Relaxed structures: Fm-3m Ca(100) on Fm-3m CaS(100)

1 cell of Ca(100) on 1 of CaS(100), with [01-1] along [011]; the film is strained by +2.3% and +2.3% in the plane and −3.9% along its normal. The learned potential PET-MAD placed the film on the substrate, for up to three pairs of terminations. DFT then relaxed up to 6 Å on each side of the interface, with the rest of the substrate held and the rest of the film rigid, and the same atoms of each slab alone.

The interface (Ca12S7), relaxed in r2SCAN+rVV10:
19
Lattice="4.0193 0 0 0 4.0193 0 0 0 44.8" pbc="T T F"
S 2.013 2.008 7.269
Ca 0.003 4.017 7.35
Ca 2.012 2.009 10.109
S 0.001 4.019 10.144
Ca 0 0 12.966
S 2.01 2.01 12.966
S 0 0 15.809
Ca 2.01 2.01 15.809
Ca 0 0 18.651
S 2.01 2.01 18.651
S 4.016 0.003 21.488
Ca 2.006 2.013 21.473
Ca 4.013 0.005 24.308
S 2.004 2.015 24.305
Ca 2.001 2.016 27.121
Ca 4.009 0.007 29.702
Ca 1.999 2.017 32.342
Ca 4.008 0.003 35.007
Ca 2 2.01 37.621

The strained slab of Fm-3m Ca(100) alone (Ca5), relaxed in r2SCAN+rVV10:
5
Lattice="4.0193 0 0 0 4.0193 0 0 0 24" pbc="T T F"
Ca 2.004 2.006 6.738
Ca 4.011 0.001 9.334
Ca 2.003 2.016 11.984
Ca 4.011 0.001 14.648
Ca 2.003 2.008 17.262
